Relaxed structures from a DFT study of an O vacancy in amorphous InGaZnO4 (cooled at 3 K/ps)

They can include metastable forms and reference structures, such as a clean host or a free molecule. Learned potentials proposed many of the starting structures, and made any amorphous part.

A periodic cell (Ga24In24O95Zn24, charge +2), relaxed in r2SCAN:
167
Lattice="12.7998 0 0 0 12.7998 0 0 0 12.7998" pbc="T T T"
In 1.605 2.419 0.028
O 6.947 11.33 0.084
O 4.066 6.39 0.334
O 6.516 8.648 0.331
O 1.67 11.808 0.349
O 9.574 10.436 0.589
O 11.061 7.755 0.732
O 11.541 12.274 0.698
O 1.884 4.613 0.886
Ga 3.454 8.044 0.964
O 4.804 3.612 1.057
O 1.64 8.095 1.071
O 12.584 1.98 1.167
O 9.08 4.492 1.298
O 11.791 4.78 1.309
O 4.581 10.77 1.287
Ga 3.667 4.958 1.438
In 3.327 12.512 1.354
O 5.272 0.536 1.488
O 12.553 9.794 1.456
Ga 0.256 11.546 1.478
O 2.483 1.587 1.746
In 10.207 6.209 1.748
Zn 9.516 12.186 1.663
O 6.502 6.137 1.817
Ga 6.269 11.717 1.816
In 10.738 2.963 1.908
Ga 5.394 2.252 2.135
Ga 7.475 4.639 2.199
Ga 0.603 5.036 2.215
In 10.512 9.251 2.233
O 7.17 2.798 2.329
Zn 6.766 8.311 2.326
O 10.101 1.037 2.51
O 8.836 7.884 2.541
O 4.321 8.175 2.595
O 7.72 12.616 2.612
Ga 0.744 8.599 2.656
O 0.504 6.658 3.042
In 0.887 1.538 3.123
O 6.435 10.305 3.134
O 3.422 5.194 3.238
O 0.355 12.184 3.2
O 10.046 11.021 3.278
In 4.121 10.11 3.396
O 0.674 3.73 3.508
O 3.224 12.025 3.506
In 8.438 1.658 3.712
O 4.736 2.595 3.813
O 11.938 8.736 3.754
O 1.955 9.499 3.791
O 10.116 3.184 4.003
O 7.776 4.989 3.998
O 10.477 6.088 3.957
In 4.627 6.622 4.112
Zn 8.333 6.973 4.22
In 8.122 11.211 4.15
Zn 2.635 3.7 4.261
O 6.433 7.687 4.326
In 11.154 12.56 4.291
Zn 3.968 0.841 4.391
Ga 11.992 7.016 4.379
Zn 6.191 3.804 4.525
O 12.293 1.421 4.702
O 2.296 1.819 4.766
Zn 11.986 3.235 4.912
In 1.456 11.403 4.98
O 9.104 0.071 5.127
O 7.248 2.397 5.283
In 9.456 4.611 5.348
Zn 1.87 8.364 5.451
O 4.492 10.147 5.516
O 5.425 0.046 5.581
O 5.419 5.226 5.598
O 3.466 7.358 5.745
O 8.044 9.863 5.679
O 0.369 7.101 5.803
In 6.189 9.07 5.838
O 12.226 11.604 5.876
O 8.559 6.391 6.15
O 2.127 4.302 6.172
O 11.858 4.64 6.213
Ga 5.941 1.635 6.376
O 2.707 12.429 6.448
Ga 0.734 5.442 6.467
O 1.443 9.897 6.535
Zn 4.054 4.326 6.643
Ga 4.38 11.677 6.579
Zn 6.71 6.117 6.75
O 10.582 8.911 6.747
O 4.342 2.449 6.845
Zn 12.274 9.768 6.843
Zn 8.553 0.347 6.921
In 2.24 1.699 6.878
Ga 9.105 9.889 7.226
O 9.43 3.795 7.326
Zn 9.714 7.313 7.432
Ga 3.962 7.409 7.498
O 5.775 7.87 7.483
Zn 11.99 12.638 7.544
O 7.115 1.319 7.735
O 0.482 1.176 7.92
O 8.338 11.392 7.95
O 10.111 0.813 8.109
O 4.014 5.624 8.122
Zn 11.412 4.818 8.173
O 8.43 8.554 8.299
O 4.93 11.161 8.286
O 0.557 5.657 8.375
Zn 1.897 9.939 8.461
Ga 9.9 2.531 8.618
O 11.203 11.152 8.623
Zn 8.457 4.779 8.728
O 6.816 5.685 8.693
O 0.135 9.062 8.746
O 3.021 8.29 8.791
O 2.275 2.924 8.871
Zn 2.257 4.904 8.945
O 10.029 6.068 8.899
Zn 6.719 11.074 9.099
O 11.414 3.268 9.341
O 4.543 0.882 9.399
Zn 0.272 7.28 9.437
In 6.925 7.876 9.473
In 6.703 1.815 9.649
Ga 5.161 5.271 9.627
In 9.529 12.139 9.601
In 0.378 2.264 9.696
Ga 3.999 11.958 9.736
O 8.526 3.052 9.846
Ga 11.544 9.732 9.807
O 2.275 11.357 9.766
Ga 3.671 2.378 9.944
O 5.236 3.45 9.876
O 7.445 12.573 10.198
O 3.221 5.384 10.557
O 5.4 6.895 10.583
O 11.439 7.922 10.588
O 6.547 9.714 10.565
Ga 9.972 6.812 10.663
In 3.323 7.543 10.727
O 9.79 10.246 10.713
O 1.225 7.174 11.216
O 8.316 7.488 11.164
O 10.454 0.037 11.322
Zn 1.134 11.807 11.261
O 0.41 0.969 11.383
O 0.597 3.757 11.374
O 12.43 10.373 11.425
O 4.806 11.741 11.413
O 10.161 5.287 11.634
O 3.37 2.389 11.724
O 6.57 1.726 11.789
Zn 1.724 5.321 11.818
Ga 6.412 12.709 11.774
In 8.708 3.761 11.939
O 6.83 4.63 11.945
In 8.203 9.494 12.006
Zn 5.33 3.223 12.059
Zn 11.685 4.239 12.054
Ga 10.8 11.156 12.121
O 3.812 8.959 12.162
Ga 5.31 10.077 12.309
Ga 11.592 1.085 12.452
O 10.453 2.626 12.528
In 12.771 8.406 12.477
In 6.259 6.55 12.575

A periodic cell (Ga24In24O95Zn24, charge +2), relaxed in HSE06:
167
Lattice="12.7998 0 0 0 12.7998 0 0 0 12.7998" pbc="T T T"
In 1.593 2.411 0.028
O 6.94 11.329 0.083
O 6.532 8.638 0.313
O 4.066 6.381 0.358
O 1.667 11.82 0.362
O 9.573 10.42 0.575
O 11.533 12.276 0.699
O 11.081 7.74 0.758
O 1.885 4.611 0.894
Ga 3.447 8.037 0.971
O 4.802 3.602 1.064
O 1.638 8.121 1.071
O 12.569 1.985 1.159
O 9.094 4.508 1.296
O 11.786 4.77 1.323
O 4.574 10.775 1.283
Ga 3.665 4.944 1.45
In 3.315 12.509 1.381
O 5.25 0.533 1.53
O 12.547 9.8 1.459
Ga 0.247 11.55 1.478
O 2.449 1.572 1.743
Zn 9.512 12.189 1.66
O 6.529 6.142 1.807
In 10.22 6.208 1.776
Ga 6.262 11.723 1.809
In 10.725 2.957 1.904
Ga 5.393 2.253 2.15
Ga 7.489 4.64 2.191
Ga 0.601 5.029 2.213
In 10.513 9.25 2.226
O 7.164 2.807 2.344
Zn 6.785 8.315 2.315
O 10.078 1.051 2.502
O 8.852 7.884 2.555
O 4.297 8.179 2.606
O 7.715 12.614 2.608
Ga 0.739 8.607 2.655
O 0.509 6.655 3.025
In 0.875 1.535 3.124
O 6.438 10.308 3.114
O 3.439 5.192 3.245
O 0.354 12.182 3.201
O 10.041 11.02 3.272
In 4.122 10.11 3.39
O 0.675 3.726 3.503
O 3.22 12.01 3.507
In 8.434 1.655 3.712
O 11.929 8.721 3.738
O 4.726 2.593 3.818
O 1.942 9.502 3.796
O 10.103 3.192 3.996
O 7.781 4.983 3.992
O 10.495 6.074 3.958
In 4.604 6.632 4.128
In 8.119 11.213 4.131
Zn 8.308 6.958 4.212
Zn 2.618 3.701 4.268
O 6.413 7.685 4.324
In 11.146 12.553 4.29
Zn 3.95 0.84 4.396
Ga 12.005 7.007 4.362
Zn 6.191 3.801 4.523
O 12.261 1.424 4.662
O 2.275 1.814 4.777
Zn 11.978 3.24 4.895
In 1.446 11.395 4.978
O 9.097 0.064 5.117
O 7.237 2.381 5.274
In 9.454 4.61 5.34
Zn 1.857 8.371 5.46
O 4.509 10.151 5.499
O 5.411 0.052 5.584
O 5.417 5.228 5.593
O 7.997 9.901 5.675
O 0.371 7.087 5.786
O 3.464 7.375 5.756
In 6.176 9.055 5.836
O 12.226 11.626 5.872
O 8.56 6.379 6.139
O 2.136 4.325 6.169
O 11.869 4.63 6.217
Ga 5.936 1.63 6.377
O 2.708 12.42 6.43
Ga 0.733 5.441 6.471
O 1.426 9.906 6.539
Zn 4.059 4.324 6.645
Ga 4.38 11.671 6.567
O 4.336 2.442 6.843
Zn 6.705 6.122 6.751
O 10.563 8.943 6.771
Zn 8.555 0.347 6.923
In 2.256 1.681 6.88
Zn 12.256 9.804 6.87
Ga 9.063 9.884 7.206
O 9.43 3.796 7.316
Zn 9.698 7.324 7.42
Ga 3.962 7.404 7.506
O 5.766 7.868 7.477
Zn 12.007 12.662 7.546
O 7.109 1.329 7.736
O 0.512 1.188 7.926
O 8.366 11.394 7.958
O 10.105 0.822 8.113
O 4.022 5.622 8.125
Zn 11.423 4.815 8.172
O 8.373 8.542 8.248
O 4.937 11.176 8.274
O 0.568 5.668 8.374
Zn 1.894 9.932 8.468
Ga 9.899 2.539 8.614
Zn 8.468 4.788 8.719
O 6.819 5.685 8.694
O 11.264 11.191 8.666
O 3.031 8.285 8.802
O 0.133 9.062 8.755
O 2.282 2.924 8.887
Zn 2.264 4.899 8.943
O 10.043 6.081 8.884
Zn 6.73 11.075 9.096
O 11.428 3.253 9.315
O 4.541 0.883 9.419
Zn 0.282 7.284 9.455
In 6.93 7.865 9.483
In 6.709 1.815 9.65
Ga 5.165 5.27 9.624
In 9.557 12.139 9.597
In 0.389 2.27 9.698
Ga 4.004 11.955 9.727
O 8.528 3.061 9.844
Ga 11.564 9.745 9.824
O 2.283 11.359 9.77
O 5.24 3.453 9.89
Ga 3.677 2.381 9.96
O 7.467 12.575 10.185
O 3.223 5.402 10.554
O 5.41 6.884 10.591
O 11.451 7.928 10.603
O 6.575 9.704 10.554
Ga 9.992 6.814 10.65
In 3.328 7.543 10.729
O 9.804 10.249 10.704
O 8.346 7.502 11.134
O 1.235 7.181 11.233
O 10.446 0.032 11.332
Zn 1.141 11.808 11.27
O 0.398 0.978 11.377
O 0.597 3.757 11.382
O 12.433 10.368 11.448
O 4.83 11.709 11.385
O 10.178 5.281 11.602
O 3.35 2.4 11.73
Ga 6.422 12.683 11.742
O 6.548 1.696 11.77
Zn 1.737 5.314 11.82
In 8.726 3.79 11.927
O 6.847 4.627 11.974
In 8.212 9.487 11.986
Zn 5.343 3.207 12.07
Zn 11.687 4.229 12.085
Ga 10.8 11.154 12.123
O 3.835 8.933 12.168
Ga 5.317 10.069 12.321
Ga 11.583 1.086 12.45
O 10.438 2.627 12.529
In 12.77 8.402 12.489
In 6.236 6.538 12.586

A periodic cell (Ga24In24O95Zn24, charge +2), relaxed in r2SCAN:
167
Lattice="12.7998 0 0 0 12.7998 0 0 0 12.7998" pbc="T T T"
In 1.597 2.522 0.243
O 1.651 11.828 0.205
O 4.101 6.519 0.29
O 6.438 8.785 0.381
O 9.724 10.195 0.495
O 7.705 11.986 0.51
In 3.543 12.71 0.463
O 11.492 12.221 0.597
In 9.81 6.402 0.783
O 4.558 3.518 0.94
O 1.88 4.683 0.917
O 11.365 7.645 0.942
Ga 3.371 8.085 1.049
O 1.557 7.901 1.149
O 12.549 1.89 1.16
O 8.938 4.503 1.207
O 11.79 4.774 1.188
O 4.801 11.015 1.22
O 5.315 0.814 1.256
Ga 3.709 5.085 1.342
Ga 0.29 11.518 1.36
O 12.593 9.774 1.471
Zn 9.538 12.154 1.507
O 2.541 1.449 1.779
In 10.701 3.053 1.788
O 6.466 6.158 1.776
Ga 6.328 12.075 1.8
O 9.602 1.246 2.004
Ga 0.502 5.029 2.219
In 10.525 9.176 2.242
Ga 5.095 2.312 2.264
Zn 6.959 8.335 2.315
Ga 7.482 4.772 2.357
O 8.933 7.74 2.463
O 4.22 8.26 2.662
Ga 0.63 8.483 2.708
O 6.795 3.059 2.759
O 6.729 10.342 2.862
In 0.934 1.364 3.122
O 3.583 5.285 3.143
O 9.979 11.101 3.127
O 0.309 12.076 3.119
O 0.37 6.519 3.269
O 7.021 0.112 3.35
O 0.894 3.588 3.408
In 4.628 10.156 3.385
In 8.458 1.666 3.664
O 3.433 11.769 3.739
O 10.325 3.406 3.823
O 11.818 8.689 3.842
O 1.749 9.404 3.89
O 4.373 2.464 3.964
Zn 2.8 3.774 4.073
O 7.934 5.155 4.089
In 4.725 6.677 4.143
O 6.516 7.718 4.199
In 8.082 11.29 4.191
Zn 8.521 7.034 4.336
In 11.21 12.347 4.354
O 12.107 1.375 4.457
Zn 3.929 0.651 4.576
Ga 11.937 7.021 4.619
Zn 6.356 3.535 4.739
Zn 12.082 3.236 4.751
In 1.605 11.378 4.753
O 9.253 0.103 5.088
O 1.974 0.845 5.057
O 10.331 6.435 5.237
O 7.96 2.639 5.444
In 9.386 4.412 5.384
O 5.419 5.032 5.501
Zn 2.021 8.437 5.498
O 5.086 9.835 5.486
O 8.417 9.775 5.506
O 3.371 7.122 5.826
O 0.465 7.242 5.946
O 12.413 11.356 5.897
O 2.224 4.167 5.974
In 6.687 8.646 6.096
O 12.253 4.474 6.162
O 4.618 12.584 6.226
Ga 0.984 5.511 6.405
O 8.063 6.913 6.409
O 2.426 10.297 6.59
Zn 8.413 0.905 6.735
Zn 4.131 4.259 6.7
Ga 4.238 10.857 6.73
In 1.928 2.101 6.756
O 3.984 2.384 6.918
Zn 6.564 5.789 6.9
Zn 12.039 9.728 6.883
Ga 8.907 10.166 7.242
Zn 9.777 7.188 7.304
Ga 5.031 1.015 7.478
O 9.568 4.265 7.463
Zn 12.249 12.568 7.495
Ga 3.837 7.197 7.602
O 5.641 7.489 7.596
O 10.352 9.119 7.622
O 6.765 1.447 7.749
O 0.37 1.334 7.823
O 8.39 11.823 7.773
O 9.951 1.171 8.049
Zn 11.647 4.875 7.988
O 7.37 9.474 8.038
O 3.874 5.423 8.239
O 0.839 5.677 8.279
O 6.42 4.687 8.514
Zn 1.906 9.842 8.53
O 4.877 10.894 8.497
Ga 10.001 2.851 8.633
O 0.092 9.112 8.556
O 10.967 6.499 8.726
Zn 8.267 5.015 8.836
O 11.388 11.474 8.779
O 3.002 8.211 8.877
O 2.237 2.836 9.096
Zn 6.788 11.149 9.101
O 4.359 0.713 9.238
Zn 2.227 4.791 9.183
O 8.444 6.866 9.34
Zn 0.009 7.238 9.271
O 11.536 3.478 9.384
In 6.721 8.062 9.384
In 9.588 12.381 9.426
In 6.862 2.066 9.694
Ga 11.405 9.761 9.654
O 2.139 11.386 9.682
In 0.323 2.224 9.753
O 8.615 3.268 9.816
Ga 5.081 5.07 9.776
Ga 3.917 11.767 9.831
Ga 3.552 2.098 10.167
O 7.489 12.783 10.178
O 5.082 3.17 10.345
Ga 9.957 6.877 10.432
O 5.423 6.853 10.515
O 9.673 10.396 10.534
O 11.308 8.129 10.699
O 6.566 9.797 10.749
O 3.26 5.291 10.756
In 3.309 7.466 10.829
O 12.72 0.764 11.135
O 1.131 7.159 11.127
Zn 0.97 11.841 11.15
O 12.351 10.402 11.329
O 0.684 3.675 11.451
O 4.559 11.689 11.53
O 9.873 0.109 11.566
O 10.209 5.382 11.556
O 2.933 1.498 11.76
O 6.84 4.793 11.775
Ga 7.971 0.347 11.945
O 7.311 2.074 11.923
In 8.707 3.791 11.914
Zn 11.723 4.252 11.926
Zn 1.585 5.399 11.878
O 8.585 7.388 12.038
Ga 10.73 11.108 12.013
In 8.218 9.456 12.07
O 3.682 8.991 12.223
Zn 5.728 3.273 12.287
Ga 5.201 10.089 12.327
O 10.514 2.706 12.388
In 12.755 8.447 12.431
Ga 11.48 1.093 12.483
In 6.363 6.683 12.545

A periodic cell (Ga24In24O95Zn24, charge +2), relaxed in HSE06:
167
Lattice="12.7998 0 0 0 12.7998 0 0 0 12.7998" pbc="T T T"
In 1.588 2.516 0.236
O 1.651 11.82 0.207
O 4.11 6.511 0.314
O 6.434 8.785 0.377
O 9.698 10.192 0.49
O 7.717 12.035 0.532
In 3.538 12.712 0.462
O 11.482 12.227 0.598
In 9.785 6.409 0.762
O 1.896 4.669 0.918
O 11.335 7.645 0.912
O 4.593 3.526 0.961
O 12.54 1.893 1.138
Ga 3.367 8.073 1.055
O 8.95 4.508 1.195
O 11.807 4.756 1.166
O 1.554 7.917 1.151
O 4.799 11.025 1.219
O 5.298 0.815 1.28
Ga 3.716 5.075 1.355
Ga 0.285 11.507 1.352
O 12.576 9.767 1.451
Zn 9.536 12.177 1.512
O 2.5 1.419 1.751
In 10.705 3.056 1.79
O 6.509 6.162 1.764
Ga 6.319 12.08 1.794
O 9.611 1.265 2.06
Ga 0.503 5.016 2.206
In 10.514 9.168 2.224
Ga 5.109 2.318 2.286
Zn 6.957 8.319 2.318
Ga 7.51 4.775 2.35
O 8.935 7.739 2.474
O 4.195 8.275 2.675
Ga 0.613 8.483 2.701
O 6.801 3.072 2.791
O 6.714 10.339 2.861
In 0.927 1.346 3.108
O 9.972 11.098 3.115
O 0.302 12.065 3.108
O 3.595 5.292 3.151
O 0.349 6.508 3.237
O 7.011 0.089 3.357
O 0.915 3.578 3.384
In 4.63 10.159 3.393
In 8.416 1.631 3.671
O 10.426 3.532 3.789
O 11.797 8.664 3.803
O 3.411 11.732 3.771
O 4.311 2.429 3.934
O 1.692 9.405 3.912
Zn 2.808 3.763 4.06
O 7.971 5.133 4.096
In 4.7 6.692 4.157
O 6.493 7.704 4.21
In 8.081 11.27 4.17
In 11.197 12.358 4.32
O 12.08 1.382 4.395
Zn 8.511 7.03 4.352
Zn 3.899 0.632 4.573
Ga 11.947 7.02 4.608
Zn 12.136 3.245 4.715
Zn 6.503 3.654 4.762
In 1.573 11.373 4.763
O 9.24 0.078 5.077
O 1.94 0.834 5.054
O 10.349 6.443 5.261
O 8.047 2.644 5.434
In 9.474 4.414 5.375
O 5.425 5.038 5.512
Zn 2 8.422 5.5
O 5.088 9.849 5.491
O 8.37 9.788 5.511
O 3.399 7.159 5.832
O 0.492 7.174 5.91
O 12.368 11.463 5.903
O 2.219 4.143 5.972
In 6.666 8.647 6.097
O 12.246 4.426 6.189
O 4.606 12.595 6.234
Ga 0.967 5.465 6.412
O 8.059 6.936 6.41
O 2.416 10.308 6.591
Zn 8.425 0.874 6.739
In 1.931 2.081 6.744
Zn 4.132 4.243 6.689
Ga 4.223 10.868 6.722
O 3.967 2.374 6.95
Zn 6.558 5.817 6.912
Zn 11.972 9.941 7.012
Ga 8.875 10.154 7.241
Zn 9.816 7.204 7.252
Ga 5.034 1.016 7.484
O 9.58 4.23 7.456
Zn 12.055 12.747 7.473
Ga 3.842 7.201 7.608
O 5.641 7.503 7.612
O 10.324 9.126 7.598
O 6.771 1.453 7.749
O 0.379 1.38 7.833
O 8.391 11.816 7.786
O 10.035 1.122 8.031
Zn 11.654 4.853 8.016
O 7.351 9.468 8.045
O 3.886 5.424 8.226
O 0.838 5.663 8.283
O 6.431 4.708 8.517
Zn 1.905 9.854 8.53
O 4.864 10.913 8.49
Ga 10.013 2.815 8.618
O 0.082 9.136 8.58
O 10.97 6.495 8.709
O 11.372 11.448 8.729
Zn 8.285 4.99 8.821
O 2.994 8.205 8.877
O 2.25 2.838 9.131
Zn 6.773 11.128 9.112
Zn 2.247 4.788 9.171
Zn 0.015 7.248 9.246
O 4.385 0.718 9.256
O 11.529 3.445 9.39
O 8.445 6.84 9.358
In 6.744 8.042 9.387
In 9.582 12.342 9.433
In 6.858 2.053 9.696
Ga 11.417 9.764 9.702
O 2.151 11.383 9.699
In 0.341 2.239 9.764
O 8.623 3.223 9.796
Ga 5.088 5.08 9.767
Ga 3.921 11.772 9.838
Ga 3.568 2.101 10.179
O 7.499 12.78 10.177
O 5.096 3.178 10.341
Ga 9.981 6.854 10.398
O 5.432 6.854 10.518
O 9.687 10.388 10.541
O 3.272 5.317 10.743
O 11.311 8.115 10.699
In 3.311 7.475 10.82
O 6.585 9.776 10.751
O 12.719 0.77 11.123
O 1.141 7.163 11.141
Zn 0.971 11.841 11.155
O 12.338 10.403 11.347
O 0.685 3.679 11.457
O 10.201 5.374 11.54
O 4.561 11.673 11.535
O 9.875 0.097 11.552
O 2.948 1.509 11.772
O 6.859 4.791 11.787
Ga 7.98 0.352 11.937
O 7.318 2.074 11.907
In 8.712 3.789 11.895
Zn 1.61 5.394 11.879
Zn 11.715 4.238 11.952
Ga 10.718 11.106 12.031
O 8.561 7.377 12.051
In 8.216 9.428 12.071
O 3.692 8.967 12.227
Zn 5.737 3.28 12.284
Ga 5.196 10.079 12.339
O 10.492 2.691 12.397
In 12.753 8.426 12.434
Ga 11.488 1.095 12.473
In 6.366 6.678 12.544

A periodic cell (Ga24In24O95Zn24, charge +2), relaxed in r2SCAN:
167
Lattice="12.7998 0 0 0 12.7998 0 0 0 12.7998" pbc="T T T"
In 1.543 2.54 0.175
O 4.067 6.532 0.245
O 1.639 11.837 0.156
O 6.433 8.79 0.334
O 9.706 10.222 0.449
In 3.522 12.732 0.413
O 7.684 12.002 0.46
O 11.481 12.236 0.544
In 9.908 6.336 0.772
O 4.516 3.537 0.892
O 1.811 4.699 0.871
O 11.364 7.694 0.884
Ga 3.354 8.105 1.006
O 12.508 1.92 1.108
O 1.541 7.931 1.1
O 5.287 0.834 1.216
O 8.886 4.502 1.158
O 4.796 11.033 1.168
O 11.672 4.87 1.301
Ga 3.646 5.098 1.287
Ga 0.276 11.541 1.314
O 12.579 9.801 1.438
Zn 9.523 12.175 1.456
O 2.497 1.47 1.712
In 10.679 3.084 1.713
O 6.432 6.182 1.746
Ga 6.316 12.1 1.753
O 9.566 1.279 1.904
Ga 5.072 2.339 2.216
Ga 0.453 5.058 2.204
In 10.503 9.193 2.191
Ga 7.449 4.796 2.322
Zn 6.969 8.34 2.272
O 8.937 7.738 2.423
O 4.201 8.277 2.62
O 6.766 3.08 2.718
Ga 0.613 8.507 2.663
O 6.726 10.356 2.815
In 0.911 1.385 3.077
O 3.55 5.302 3.09
O 9.97 11.123 3.076
O 0.3 12.096 3.073
O 7.024 0.135 3.297
O 0.396 6.556 3.258
In 4.631 10.17 3.335
O 0.86 3.605 3.376
In 8.473 1.695 3.613
O 3.431 11.781 3.684
O 10.258 3.346 3.787
O 11.792 8.708 3.804
O 1.734 9.419 3.847
O 4.344 2.483 3.914
Zn 2.771 3.798 4.029
O 7.91 5.172 4.051
In 4.714 6.685 4.084
In 8.075 11.312 4.142
O 6.503 7.731 4.157
Zn 8.524 7.045 4.292
In 11.209 12.34 4.325
O 12.102 1.373 4.435
Zn 3.919 0.664 4.523
Ga 11.912 7.034 4.566
Zn 12.035 3.237 4.702
Zn 6.321 3.529 4.698
In 1.604 11.389 4.698
O 9.25 0.122 5.039
O 1.964 0.852 5.002
O 10.317 6.416 5.162
In 9.358 4.417 5.338
O 7.929 2.645 5.405
Zn 2.012 8.448 5.447
O 5.079 9.852 5.439
O 5.398 5.045 5.452
O 8.414 9.794 5.459
O 3.341 7.121 5.783
O 12.412 11.299 5.843
O 2.197 4.194 5.931
O 0.414 7.289 5.929
In 6.681 8.664 6.045
O 12.235 4.48 6.114
O 4.603 12.6 6.178
Ga 0.955 5.54 6.365
O 8.055 6.928 6.369
O 2.42 10.308 6.545
Zn 8.395 0.927 6.682
In 1.913 2.117 6.689
Zn 4.104 4.285 6.654
Ga 4.229 10.871 6.684
Zn 6.545 5.806 6.846
Zn 12.068 9.593 6.759
O 3.971 2.404 6.853
Ga 8.905 10.186 7.192
Zn 9.713 7.214 7.34
Ga 5.011 1.036 7.426
O 9.553 4.288 7.429
Zn 12.306 12.482 7.44
O 5.62 7.509 7.541
Ga 3.816 7.212 7.558
O 10.352 9.141 7.587
O 0.362 1.298 7.745
O 6.745 1.463 7.706
O 8.387 11.841 7.724
Zn 11.606 4.898 7.92
O 9.905 1.206 8.018
O 7.363 9.492 7.988
O 3.848 5.439 8.2
O 0.8 5.683 8.24
O 6.402 4.718 8.47
O 0.081 9.113 8.499
Zn 1.892 9.848 8.484
O 4.868 10.907 8.452
Ga 9.957 2.877 8.598
O 10.932 6.493 8.711
Zn 8.241 5.053 8.814
O 2.991 8.225 8.841
O 11.394 11.514 8.776
O 2.22 2.841 9.017
Zn 2.197 4.802 9.143
Zn 6.782 11.17 9.051
O 4.334 0.726 9.182
Zn 12.769 7.247 9.245
O 8.42 6.914 9.293
In 6.677 8.094 9.335
O 11.525 3.469 9.365
In 9.579 12.403 9.38
In 6.842 2.08 9.647
Ga 11.384 9.776 9.579
O 2.118 11.404 9.625
In 0.335 2.163 9.663
Ga 5.058 5.088 9.734
O 8.587 3.307 9.787
Ga 3.899 11.78 9.781
O 7.475 0.001 10.13
Ga 3.529 2.113 10.109
O 5.057 3.184 10.286
Ga 9.9 6.926 10.441
O 5.399 6.87 10.473
O 9.656 10.409 10.485
O 11.292 8.151 10.642
O 3.225 5.294 10.719
O 6.552 9.817 10.708
In 3.284 7.468 10.796
O 12.706 0.776 11.099
O 1.105 7.174 11.081
Zn 0.954 11.843 11.105
O 12.34 10.412 11.281
O 0.656 3.681 11.358
Zn 11.603 4.133 11.406
O 9.854 0.123 11.52
O 10.174 5.38 11.492
O 4.536 11.707 11.482
O 2.9 1.523 11.701
O 6.786 4.81 11.726
Zn 1.514 5.409 11.831
Ga 7.951 0.362 11.899
O 7.269 2.086 11.873
In 8.646 3.806 11.898
O 8.616 7.392 12.009
In 8.212 9.455 12.026
Ga 10.717 11.119 11.96
Zn 5.673 3.283 12.233
O 3.674 9.004 12.178
O 10.489 2.727 12.296
Ga 5.191 10.107 12.278
Ga 11.445 1.108 12.436
In 12.752 8.485 12.379
In 6.341 6.696 12.513
